Relaxed surfaces of Nd2O2CN2 (P63/mmc)

Miller indices refer to the conventional cell with roughly a = 3.9 Å, c = 16.7 Å. A slab's termination, or an adsorbate's site, needn't be the most stable one. Unless it was free, the lattice is the bulk crystal's, which may come from another functional.

A (10-10) slab (8 C, 16 N, 16 Nd and 16 O atoms), relaxed in r2SCAN:
56
Lattice="3.9006 0 0 0 16.6806 0 0 0 29.0321" pbc="T T F"
N 0 2.94 7.942
C 0 4.17 7.92
N 0 5.4 7.942
O 1.95 9.012 8.888
O 1.95 16.009 8.888
Nd 1.95 1.615 8.96
Nd 1.95 6.726 8.96
Nd 0 9.671 9.95
Nd 0 15.35 9.95
O 0 0.969 10.1
O 0 7.371 10.1
N 1.95 11.278 11.01
C 1.95 12.51 11.015
N 1.95 13.742 11.01
N 1.95 2.944 11.195
C 1.95 4.17 11.189
N 1.95 5.396 11.195
O 0 9.175 12.224
O 0 15.846 12.224
Nd 0 1.537 12.331
Nd 0 6.804 12.331
Nd 1.95 9.842 13.331
Nd 1.95 15.179 13.331
O 1.95 0.871 13.432
O 1.95 7.469 13.432
N 0 11.283 14.435
C 0 12.51 14.433
N 0 13.738 14.435
N 0 2.943 14.597
C 0 4.17 14.6
N 0 5.398 14.597
O 1.95 9.212 15.6
O 1.95 15.809 15.6
Nd 1.95 1.502 15.701
Nd 1.95 6.839 15.701
Nd 0 9.877 16.701
Nd 0 15.144 16.701
O 0 0.835 16.808
O 0 7.506 16.808
N 1.95 11.284 17.837
C 1.95 12.51 17.843
N 1.95 13.737 17.837
N 1.95 2.938 18.022
C 1.95 4.17 18.017
N 1.95 5.402 18.022
O 0 9.31 18.932
O 0 15.711 18.932
Nd 0 1.331 19.082
Nd 0 7.01 19.082
O 1.95 0.672 20.144
O 1.95 7.669 20.144
Nd 1.95 9.955 20.072
Nd 1.95 15.066 20.072
N 0 11.281 21.09
C 0 12.51 21.112
N 0 13.74 21.09

A (0001) slab (2 C, 4 N, 4 Nd and 4 O atoms), relaxed in r2SCAN:
14
Lattice="3.9006 0 0 -1.9503 3.378 0 0 0 30.4758" pbc="T T F"
O 1.95 1.126 7.746
Nd 0 2.252 8.375
N 0 0 9.84
C 0 0 11.069
N 0 0 12.296
Nd 0 2.252 13.731
O 1.95 1.126 14.376
O 0 2.252 16.1
Nd 1.95 1.126 16.744
N 0 0 18.179
C 0 0 19.407
N 0 0 20.636
Nd 1.95 1.126 22.101
O 0 2.252 22.73

A (10-13) slab (8 C, 16 N, 16 Nd and 16 O atoms), relaxed in r2SCAN:
56
Lattice="3.9006 0 0 1.9503 19.5178 0 0 0 27.1347" pbc="T T F"
O 3.901 14.917 8.404
O 1.95 5.788 8.723
N 3.901 9.505 8.696
C 3.901 10.706 8.86
Nd 1.95 13.736 8.957
N 3.901 11.935 9.06
Nd 3.901 7.213 9.23
N 1.95 18.583 9.531
Nd 3.901 3.889 9.557
Nd 3.901 16.772 9.675
C 3.901 0.221 9.926
O 1.95 15.68 10.292
N 3.901 1.389 10.353
O 1.95 3.596 10.724
N 1.95 7.863 10.903
O 3.901 5.59 10.961
O 1.95 13.014 11.172
C 1.95 8.975 11.429
Nd 3.901 11.853 11.754
N 1.95 10.069 11.973
Nd 1.95 5.576 12.14
Nd 1.95 1.809 12.229
N 3.901 16.703 12.264
Nd 1.95 14.932 12.502
C 3.901 17.825 12.75
O 3.901 13.806 13.094
N 3.901 18.946 13.247
O 3.901 1.734 13.524
O 1.95 3.752 13.61
N 3.901 6.058 13.888
O 3.901 11.198 14.04
C 3.901 7.179 14.384
Nd 1.95 10.072 14.633
Nd 3.901 3.677 14.906
N 3.901 8.301 14.871
Nd 1.95 19.428 14.994
N 1.95 14.934 15.162
Nd 3.901 13.151 15.381
C 1.95 16.029 15.706
O 1.95 11.99 15.963
N 1.95 17.141 16.232
O 3.901 19.414 16.174
O 3.901 1.89 16.41
N 1.95 4.097 16.781
O 1.95 9.324 16.843
C 1.95 5.265 17.209
Nd 3.901 8.232 17.46
Nd 1.95 1.598 17.577
N 1.95 6.421 17.604
Nd 3.901 17.79 17.905
N 3.901 13.069 18.075
Nd 1.95 11.268 18.178
C 3.901 14.298 18.274
N 3.901 15.499 18.438
O 1.95 19.216 18.412
O 3.901 10.087 18.73

A (10-12) slab (8 C, 16 N, 16 Nd and 16 O atoms), relaxed in r2SCAN:
56
Lattice="3.9006 0 0 0 17.9969 0 0 0 27.0876" pbc="T T F"
Nd 1.95 6.191 7.993
O 0 16 7.977
N 1.95 1.62 8.518
N 0 13.183 8.722
Nd 1.95 14.842 8.695
C 1.95 2.791 8.844
O 1.95 8.173 8.782
O 0 6.153 8.977
Nd 0 17.907 9.068
N 1.95 3.984 9.197
C 0 12.061 9.237
O 1.95 16.898 9.827
N 0 11.019 9.866
Nd 0 8.619 10.058
Nd 0 4.699 10.919
O 1.95 14.26 11.007
N 0 0.208 11.669
O 0 6.891 11.733
N 1.95 9.2 11.736
Nd 0 13.196 11.849
C 0 1.374 12.034
C 1.95 10.372 12.107
Nd 1.95 16.384 12.087
O 1.95 4.851 12.169
N 0 2.553 12.397
N 1.95 11.531 12.484
O 0 15.371 12.853
Nd 1.95 7.035 13.066
Nd 1.95 3.353 14.021
O 0 13.014 14.234
N 1.95 16.854 14.604
N 0 7.836 14.691
O 1.95 5.537 14.919
C 1.95 0.016 14.981
Nd 1.95 12.001 15.001
C 0 9.014 15.054
Nd 0 15.189 15.239
N 1.95 1.188 15.352
O 0 3.497 15.355
N 0 10.18 15.419
O 1.95 14.125 16.081
Nd 0 5.689 16.168
Nd 0 1.77 17.03
N 0 17.366 17.222
O 1.95 11.487 17.26
N 1.95 6.404 17.89
C 0 16.324 17.85
Nd 0 10.478 18.02
O 0 4.235 18.111
C 1.95 7.597 18.244
O 1.95 2.215 18.305
Nd 1.95 13.543 18.392
N 0 15.202 18.366
N 1.95 8.768 18.57
Nd 1.95 4.198 19.094
O 0 12.385 19.111
